Relaxed structures from a DFT study of Br on O's site in HfZrO4 (P-1)

They can include metastable forms and reference structures, such as a clean host or a free molecule. Learned potentials proposed many of the starting structures, and made any amorphous part.

A periodic cell (BrHf24O95Zr24, charge -1), relaxed in r2SCAN:
144
Lattice="4.2063 -10.4216 -5.2528 -4.2767 -10.3946 5.2606 -6.9153 -0.0147 -10.4522" pbc="T T T"
Zr -3.506 -10.622 -14.179
O -2.539 -9.028 -12.977
O -4.298 -11.3 -12.261
O -4.337 -6.083 -12.265
Zr -0.951 -10.249 -11.979
Hf -3.157 -12.827 -11.554
Hf -3.138 -7.589 -11.568
O -4.865 -13.911 -11.252
O -4.856 -8.672 -11.259
O -6.715 -11.687 -10.565
O -1.594 -11.719 -10.567
O -6.693 -6.493 -10.57
O -6.655 -1.306 -10.559
O -2.076 -9.136 -10.359
O -4.148 -16.987 -9.916
O -3.92 -12.135 -9.67
O -3.892 -6.946 -9.655
Hf -5.892 -18.314 -9.524
Hf -5.632 -13.215 -9.355
Hf -0.476 -8.06 -9.362
Hf -5.608 -8.028 -9.365
Hf -5.588 -2.847 -9.365
Zr -7.824 -5.434 -8.962
Zr -7.918 -15.792 -8.933
Zr -2.772 -15.848 -8.95
Zr -7.843 -10.617 -8.919
Zr -2.717 -10.639 -8.946
Zr -2.688 -5.449 -8.946
O -4.442 -9.531 -8.651
O -4.435 -14.644 -8.586
O 0.731 -9.499 -8.569
O -4.419 -4.348 -8.648
O -6.345 -16.912 -7.991
O -1.126 -11.761 -7.968
O -1.114 -6.561 -7.956
O -6.261 -11.75 -7.95
O -6.247 -6.558 -7.949
O -6.217 -1.434 -7.91
O -6.79 -14.24 -7.722
O -1.624 -14.249 -7.735
O -1.621 -9.063 -7.735
O -6.754 -9.039 -7.713
O -6.739 -3.891 -7.71
O -8.615 -6.142 -7.158
O -3.459 -16.465 -6.995
O -8.558 -11.272 -6.985
O -3.434 -11.296 -7.028
O 1.694 -11.292 -7.036
O -3.421 -6.095 -7.02
Zr -5.187 -15.383 -6.741
Zr -5.16 -10.176 -6.737
Zr -0.039 -10.193 -6.74
Zr -5.145 -4.998 -6.732
Hf -2.279 -18.026 -6.278
Hf -7.407 -12.804 -6.309
Hf -2.263 -12.806 -6.32
Hf -2.236 -7.595 -6.313
Hf -7.409 -7.536 -6.322
O -9.119 -13.883 -6.011
O -3.969 -13.888 -6.007
O -3.939 -8.677 -6.028
O -9.129 -8.616 -6.002
O 1.115 -8.644 -6.046
O -3.95 -3.472 -6.025
O -3.891 -19.248 -5.775
O -0.708 -16.903 -5.365
O -5.831 -16.916 -5.342
O -5.796 -11.734 -5.347
O -0.688 -11.703 -5.348
O -5.835 -6.518 -5.327
O -0.682 -6.47 -5.341
O -6.301 -14.355 -5.102
O -1.162 -14.336 -5.123
O -6.236 -9.17 -5.115
O -1.155 -9.135 -5.112
O -6.265 -3.938 -5.096
O -1.147 -3.91 -5.119
O -3.043 -17.323 -4.415
O -8.136 -12.188 -4.415
O -3.002 -12.159 -4.419
O 2.143 -12.138 -4.441
O -2.996 -6.938 -4.418
O 2.112 -6.925 -4.447
O -3.003 -1.706 -4.436
Hf 0.427 -13.209 -4.162
Hf -4.709 -13.254 -4.137
Hf -4.687 -8.043 -4.112
Hf 0.427 -8.031 -4.136
Hf -4.707 -2.814 -4.125
Zr -1.834 -15.824 -3.727
Zr -6.837 -10.761 -3.705
Zr -1.791 -10.645 -3.712
Zr -1.801 -5.42 -3.709
O 1.579 -14.714 -3.452
O -3.562 -14.729 -3.409
O -3.477 -9.543 -3.435
O 1.614 -9.522 -3.441
O -3.528 -4.319 -3.43
Br -8.069 -8.607 -3.085
O -0.277 -16.959 -2.769
O -5.31 -11.81 -2.692
O -0.196 -11.771 -2.732
O -5.362 -6.552 -2.729
O -0.22 -6.554 -2.733
O -0.756 -19.45 -2.509
O -5.887 -14.264 -2.474
O -0.729 -14.255 -2.497
O -0.7 -9.055 -2.498
O -0.719 -3.832 -2.504
O -5.645 -9.082 -2.418
O -2.593 -16.461 -1.811
O -7.684 -11.301 -1.835
O -2.496 -11.3 -1.798
O -2.529 -6.085 -1.806
Zr 0.856 -15.373 -1.552
Zr -4.303 -15.37 -1.492
Zr -4.204 -10.191 -1.47
Zr 0.896 -10.184 -1.536
Zr -4.264 -4.982 -1.519
Zr 0.861 -4.972 -1.525
Hf -1.465 -17.991 -1.148
Hf -6.513 -12.789 -1.056
Hf -1.353 -12.798 -1.076
Hf -1.342 -7.588 -1.094
Hf -1.337 -2.366 -1.074
O -3.088 -13.861 -0.778
O -3.027 -8.686 -0.773
O -3.051 -3.461 -0.803
O 0.059 -16.838 -0.191
O -4.943 -11.675 -0.082
O -0.461 -19.485 0.04
O -0.276 -14.306 0.123
O -0.254 -9.118 0.119
O -0.245 -3.916 0.103
O -5.356 -9.115 0.172
O -2.13 -12.118 0.822
O -2.113 -6.913 0.764
Hf -3.862 -13.182 1.109
Hf -3.812 -8.006 1.112
Zr -6.069 -10.596 1.564
O -2.704 -14.694 1.823
O -2.638 -9.496 1.844
O -4.479 -11.73 2.532
Zr -3.378 -10.164 3.769

A periodic cell (BrHf12O47Zr12, charge +1), relaxed in HSE06:
72
Lattice="-6.0065 5.1987 -5.2178 -6.0416 -5.2094 -5.2139 -3.3502 0.0228 10.493" pbc="T T T"
O -8.494 -0.821 -7.048
Zr -10.287 0.162 -6.612
Hf -7.416 -2.41 -6.317
Hf -7.349 2.819 -6.286
O -9.091 1.716 -6.059
O -10.912 -1.272 -5.263
O -6.352 -3.867 -5.102
O -6.232 1.325 -5.077
O -11.387 1.244 -5.048
O -8.112 -1.717 -4.397
O -8.107 3.485 -4.406
Hf -9.823 -2.82 -4.079
Hf -9.847 2.422 -4.121
Zr -6.984 -0.128 -3.677
Zr -12.039 -0.235 -3.612
O -8.679 0.907 -3.394
O -10.458 -1.344 -2.656
O -5.402 -1.269 -2.72
O -5.332 3.821 -2.647
O -5.761 -3.811 -2.454
O -5.818 1.356 -2.47
O -10.969 1.361 -2.445
O -2.529 -0.872 -1.796
O -7.659 -0.845 -1.764
O -7.623 4.337 -1.769
O -12.737 -0.815 -1.655
Zr -9.371 0.242 -1.481
Zr -4.245 0.218 -1.505
Zr -14.504 0.252 -1.441
Hf -6.486 -2.378 -1.062
Hf -6.457 2.804 -1.045
O -8.17 -3.495 -0.771
O -8.187 1.762 -0.782
O -3.096 1.772 -0.82
O -9.902 -1.306 -0.058
O -4.904 -1.269 -0.112
O -10.461 1.224 0.161
O -5.361 1.27 0.154
O -7.162 -1.786 0.887
O -7.168 3.439 0.88
O -12.117 -1.935 0.97
Hf -8.873 -2.906 1.136
Hf -8.922 2.422 1.118
Br -13.131 0.47 1.219
Zr -0.895 -0.209 1.548
Zr -10.799 -0.347 1.578
Zr -6.032 -0.198 1.552
O -7.792 -4.444 1.828
O -7.788 0.84 1.818
O -2.601 0.878 1.828
O -4.46 -1.339 2.52
O -9.443 -1.423 2.599
O -9.572 3.851 2.566
O -10.106 -3.881 2.762
O -10.049 1.326 2.777
O -4.905 1.362 2.759
O -6.678 -0.727 3.523
Zr -3.35 0.203 3.733
Zr -8.418 0.306 3.773
O -7.488 -3.199 4.221
Hf -5.629 -2.374 4.151
Hf -5.519 2.813 4.207
O -7.297 1.836 4.453
O -9.223 -1.137 5.146
O -4.033 -1.292 5.159
O -9.146 3.974 5.186
O -4.428 1.228 5.356
O -6.357 -1.783 6.098
Hf -8.236 -2.502 6.263
Hf -7.985 2.416 6.398
Zr -5.136 -0.218 6.796
O -6.902 0.815 7.041

A periodic cell (BrHf12O47Zr12, charge -1), relaxed in HSE06:
72
Lattice="-6.0065 5.1987 -5.2178 -6.0416 -5.2094 -5.2139 -3.3502 0.0228 10.493" pbc="T T T"
O -8.604 -0.896 -7.135
Zr -10.313 0.18 -6.724
Hf -7.443 -2.401 -6.371
Hf -7.344 2.799 -6.229
O -8.942 1.536 -5.742
O -10.945 -1.272 -5.29
O -6.447 -3.907 -5.195
O -11.405 1.283 -5.075
O -6.206 1.268 -5.039
O -8.156 -1.686 -4.433
O -8.079 3.505 -4.388
Hf -9.824 -2.829 -4.092
Hf -9.799 2.37 -4.084
Zr -12.044 -0.216 -3.654
Zr -6.978 -0.183 -3.684
O -8.614 0.94 -3.252
O -5.412 -1.302 -2.766
O -10.481 -1.342 -2.69
O -5.335 3.786 -2.66
O -5.892 -3.819 -2.475
O -5.83 1.328 -2.452
O -10.963 1.351 -2.444
O -7.69 -0.898 -1.783
O -2.523 -0.844 -1.761
O -7.617 4.317 -1.772
O -12.787 -0.89 -1.746
Zr -4.244 0.224 -1.504
Zr -14.508 0.212 -1.435
Zr -9.372 0.229 -1.449
Hf -6.475 -2.377 -1.079
Hf -6.46 2.8 -1.043
O -8.179 -3.506 -0.76
O -3.107 1.764 -0.785
O -8.162 1.717 -0.72
O -10.014 -1.328 -0.095
O -4.88 -1.295 -0.117
O -5.358 1.263 0.142
O -10.454 1.225 0.161
O -12.339 -1.754 0.807
O -7.23 -1.723 0.787
O -7.201 3.486 0.86
Hf -8.918 -2.865 1.115
Hf -8.893 2.377 1.168
Zr -11.081 -0.338 1.524
Zr -6.012 -0.243 1.506
Zr -0.796 -0.189 1.535
O -7.663 0.892 1.838
O -2.58 0.907 1.842
O -7.745 -4.326 1.881
Br -12.249 1.84 2.202
O -9.578 -1.385 2.508
O -4.432 -1.33 2.539
O -9.577 3.868 2.557
O -10.08 -3.858 2.748
O -4.905 1.336 2.752
O -9.843 1.319 2.859
O -6.79 -0.966 3.291
Zr -3.316 0.205 3.713
Zr -8.397 0.212 3.766
Hf -5.601 -2.332 4.167
Hf -5.554 2.799 4.152
O -7.331 -3.429 4.47
O -7.231 1.679 4.501
O -9.266 -1.236 5.085
O -4.028 -1.312 5.167
O -9.099 3.917 5.169
O -4.449 1.238 5.36
O -6.554 -1.346 5.807
Hf -8.292 -2.72 6.205
Hf -8.024 2.389 6.393
Zr -5.164 -0.216 6.785
O -6.813 0.976 7.167

A periodic cell (BrHf12O47Zr12, net moment 1 μB), relaxed in HSE06:
72
Lattice="-6.0065 5.1987 -5.2178 -6.0416 -5.2094 -5.2139 -3.3502 0.0228 10.493" pbc="T T T"
O -8.477 -0.833 -7.029
Zr -10.275 0.161 -6.625
Hf -7.396 -2.417 -6.304
Hf -7.335 2.822 -6.297
O -9.091 1.72 -6.068
O -10.908 -1.269 -5.274
O -6.343 -3.874 -5.096
O -11.386 1.245 -5.06
O -6.261 1.31 -5.087
O -8.114 -1.727 -4.383
O -8.106 3.48 -4.398
Hf -4.871 -2.539 -4.21
Hf -9.828 -2.815 -4.077
Hf -9.845 2.42 -4.123
Zr -6.98 -0.134 -3.667
Zr -12.054 -0.223 -3.622
O -8.687 0.898 -3.403
O -10.475 -1.334 -2.672
O -5.397 -1.281 -2.699
O -5.331 3.814 -2.659
O -5.752 -3.814 -2.46
O -5.821 1.348 -2.466
O -10.981 1.37 -2.461
O -2.526 -0.868 -1.789
O -7.658 -0.841 -1.757
O -7.615 4.345 -1.768
O -12.746 -0.806 -1.666
Zr -9.388 0.243 -1.475
Zr -4.244 0.218 -1.5
Zr -14.504 0.26 -1.447
Hf -6.493 -2.378 -1.055
Hf -6.454 2.802 -1.051
O -8.17 -3.494 -0.774
O -8.177 1.769 -0.797
O -3.092 1.771 -0.818
O -9.889 -1.307 -0.093
O -4.901 -1.268 -0.106
O -10.444 1.25 0.129
O -5.362 1.273 0.157
O -7.164 -1.782 0.881
O -7.165 3.442 0.875
O -12.158 -1.984 0.956
Hf -8.918 -2.865 1.144
Hf -8.933 2.425 1.109
Br -13.102 0.446 1.2
Zr -0.89 -0.218 1.547
Zr -10.779 -0.358 1.621
Zr -6.039 -0.202 1.563
O -7.803 -4.418 1.826
O -7.804 0.825 1.787
O -2.598 0.878 1.822
O -4.443 -1.339 2.518
O -9.563 3.885 2.556
O -9.327 -1.462 2.683
O -10.129 -3.884 2.768
O -10.051 1.408 2.759
O -4.899 1.371 2.757
O -6.657 -0.712 3.524
Zr -3.348 0.215 3.733
Zr -8.479 0.276 3.732
O -7.478 -3.199 4.239
Hf -5.626 -2.37 4.151
Hf -5.546 2.814 4.216
O -7.309 1.82 4.433
O -4.028 -1.277 5.157
O -9.224 -1.147 5.19
O -9.155 3.971 5.174
O -4.436 1.232 5.355
O -6.346 -1.79 6.108
Hf -7.976 2.398 6.368
Zr -5.136 -0.212 6.794
O -6.92 0.786 7.042

A periodic cell (BrHf12O47Zr12, charge +1), relaxed in DD-RSH-CAM:
72
Lattice="-6.0065 5.1987 -5.2178 -6.0416 -5.2094 -5.2139 -3.3502 0.0228 10.493" pbc="T T T"
O -8.501 -0.842 -7.062
Zr -10.284 0.159 -6.602
Hf -7.42 -2.412 -6.315
Hf -7.348 2.82 -6.284
O -9.074 1.693 -6.036
O -10.924 -1.276 -5.271
O -6.346 -3.857 -5.093
O -6.222 1.327 -5.068
O -11.372 1.244 -5.035
O -8.128 -1.694 -4.417
O -8.117 3.506 -4.428
Hf -9.82 -2.821 -4.077
Hf -9.842 2.424 -4.12
Zr -6.991 -0.125 -3.678
Zr -12.045 -0.237 -3.609
O -8.662 0.933 -3.369
O -10.472 -1.342 -2.662
O -5.417 -1.263 -2.733
O -5.348 3.825 -2.654
O -5.804 1.352 -2.46
O -5.751 -3.81 -2.436
O -10.955 1.359 -2.436
O -7.676 -0.865 -1.788
O -2.543 -0.897 -1.817
O -7.642 4.313 -1.795
O -12.752 -0.835 -1.672
Zr -9.366 0.243 -1.48
Zr -4.24 0.217 -1.503
Zr -14.5 0.257 -1.441
Hf -6.49 -2.377 -1.063
Hf -6.461 2.804 -1.048
O -8.156 -3.517 -0.752
O -8.171 1.738 -0.76
O -3.081 1.748 -0.795
O -9.913 -1.309 -0.064
O -4.914 -1.273 -0.122
O -10.444 1.22 0.17
O -5.35 1.272 0.163
O -12.125 -1.924 0.95
O -7.177 -1.765 0.864
O -7.183 3.464 0.855
Hf -8.869 -2.911 1.132
Hf -8.92 2.421 1.116
Br -13.134 0.481 1.235
Zr -6.037 -0.199 1.548
Zr -0.898 -0.209 1.547
Zr -10.802 -0.356 1.572
O -7.776 -4.421 1.849
O -7.77 0.867 1.839
O -2.584 0.9 1.851
O -4.473 -1.334 2.508
O -9.455 -1.426 2.588
O -9.585 3.85 2.559
O -10.093 -3.885 2.769
O -10.037 1.317 2.782
O -4.891 1.358 2.768
O -6.696 -0.747 3.494
Zr -3.344 0.204 3.733
Zr -8.415 0.306 3.771
Hf -5.631 -2.368 4.147
O -7.48 -3.21 4.237
Hf -5.524 2.81 4.207
O -7.285 1.807 4.475
O -9.233 -1.138 5.138
O -4.043 -1.293 5.151
O -9.153 3.98 5.179
O -4.416 1.227 5.365
O -6.372 -1.747 6.071
Hf -8.238 -2.491 6.254
Hf -7.982 2.414 6.4
Zr -5.137 -0.218 6.799
O -6.883 0.839 7.07

A periodic cell (BrHf12O47Zr12, charge -1), relaxed in DD-RSH-CAM:
72
Lattice="-6.0065 5.1987 -5.2178 -6.0416 -5.2094 -5.2139 -3.3502 0.0228 10.493" pbc="T T T"
O -8.613 -0.916 -7.151
Zr -10.302 0.173 -6.719
Hf -7.442 -2.405 -6.37
Hf -7.349 2.8 -6.232
O -8.939 1.532 -5.727
O -10.96 -1.274 -5.297
O -6.43 -3.899 -5.185
O -11.394 1.286 -5.063
O -6.199 1.272 -5.027
O -8.164 -1.664 -4.456
O -8.089 3.522 -4.41
Hf -9.818 -2.827 -4.092
Hf -9.793 2.371 -4.084
Zr -12.05 -0.216 -3.656
Zr -6.985 -0.178 -3.682
O -8.597 0.963 -3.229
O -5.43 -1.303 -2.774
O -10.497 -1.34 -2.701
O -5.354 3.785 -2.662
O -5.882 -3.825 -2.467
O -10.946 1.347 -2.435
O -5.812 1.321 -2.44
O -12.802 -0.907 -1.766
O -7.711 -0.924 -1.813
O -2.531 -0.85 -1.78
O -7.637 4.295 -1.796
Zr -4.236 0.223 -1.5
Zr -14.505 0.212 -1.437
Zr -9.368 0.227 -1.447
Hf -6.48 -2.38 -1.078
Hf -6.466 2.8 -1.044
O -3.092 1.748 -0.768
O -8.165 -3.531 -0.739
O -8.144 1.687 -0.695
O -10.031 -1.334 -0.105
O -4.896 -1.293 -0.124
O -10.437 1.216 0.167
O -5.341 1.266 0.151
O -12.344 -1.748 0.791
O -7.247 -1.695 0.766
O -7.217 3.511 0.838
Hf -8.914 -2.867 1.114
Hf -8.892 2.378 1.17
Zr -11.088 -0.346 1.517
Zr -6.017 -0.239 1.504
Zr -0.8 -0.188 1.536
O -7.727 -4.304 1.904
O -7.637 0.921 1.867
O -2.565 0.927 1.864
Br -12.247 1.833 2.214
O -9.596 -1.387 2.498
O -4.452 -1.324 2.529
O -9.591 3.874 2.549
O -10.063 -3.861 2.754
O -4.888 1.335 2.761
O -9.82 1.329 2.869
O -6.809 -0.979 3.275
Zr -3.311 0.203 3.714
Zr -8.395 0.221 3.765
Hf -5.561 2.795 4.147
Hf -5.61 -2.329 4.163
O -7.325 -3.443 4.486
O -7.225 1.662 4.521
O -9.267 -1.236 5.078
O -4.041 -1.317 5.155
O -9.111 3.918 5.163
O -4.438 1.239 5.368
O -6.553 -1.335 5.794
Hf -8.282 -2.712 6.207
Hf -8.023 2.389 6.397
Zr -5.168 -0.214 6.781
O -6.804 0.99 7.18

A periodic cell (BrHf12O47Zr12, net moment 1 μB), relaxed in DD-RSH-CAM:
72
Lattice="-6.0065 5.1987 -5.2178 -6.0416 -5.2094 -5.2139 -3.3502 0.0228 10.493" pbc="T T T"
O -8.487 -0.854 -7.04
Zr -10.273 0.159 -6.619
Hf -7.399 -2.417 -6.304
Hf -7.335 2.82 -6.297
O -9.077 1.697 -6.045
O -10.92 -1.272 -5.284
O -6.339 -3.863 -5.089
O -6.249 1.31 -5.078
O -11.371 1.245 -5.047
O -8.129 -1.704 -4.402
O -8.115 3.501 -4.421
Hf -9.824 -2.815 -4.076
Hf -9.839 2.421 -4.123
Zr -6.987 -0.132 -3.667
Zr -12.062 -0.222 -3.62
O -8.669 0.925 -3.378
O -10.49 -1.33 -2.681
O -5.411 -1.276 -2.712
O -5.349 3.816 -2.665
O -5.808 1.343 -2.455
O -10.968 1.367 -2.453
O -5.744 -3.812 -2.443
O -7.674 -0.861 -1.781
O -2.539 -0.895 -1.81
O -7.634 4.321 -1.793
O -12.764 -0.827 -1.684
Zr -9.384 0.244 -1.474
Zr -4.238 0.216 -1.499
Zr -14.502 0.266 -1.448
Hf -6.498 -2.377 -1.055
Hf -6.459 2.802 -1.053
O -8.158 -3.513 -0.75
O -8.16 1.744 -0.774
O -3.078 1.747 -0.794
O -9.902 -1.309 -0.106
O -4.91 -1.273 -0.117
O -10.425 1.251 0.133
O -5.349 1.275 0.165
O -12.172 -1.981 0.932
O -7.177 -1.758 0.86
O -7.181 3.468 0.851
Hf -8.919 -2.859 1.145
Hf -8.929 2.421 1.108
Br -13.11 0.451 1.209
Zr -0.893 -0.217 1.545
Zr -10.793 -0.369 1.612
Zr -6.04 -0.202 1.559
O -7.791 -4.393 1.846
O -7.782 0.85 1.811
O -2.581 0.901 1.846
O -4.454 -1.336 2.507
O -9.577 3.883 2.548
O -9.332 -1.452 2.685
O -10.118 -3.887 2.775
O -10.024 1.394 2.774
O -4.883 1.366 2.765
O -6.667 -0.731 3.499
Zr -3.342 0.218 3.736
Zr -8.466 0.272 3.734
Hf -5.625 -2.367 4.149
Hf -5.551 2.812 4.213
O -7.472 -3.207 4.252
O -7.3 1.79 4.452
O -4.037 -1.279 5.149
O -9.232 -1.149 5.186
O -9.164 3.976 5.166
O -4.426 1.232 5.363
O -6.359 -1.757 6.082
Hf -8.223 -2.509 6.277
Hf -7.976 2.396 6.371
Zr -5.137 -0.211 6.796
O -6.903 0.809 7.069
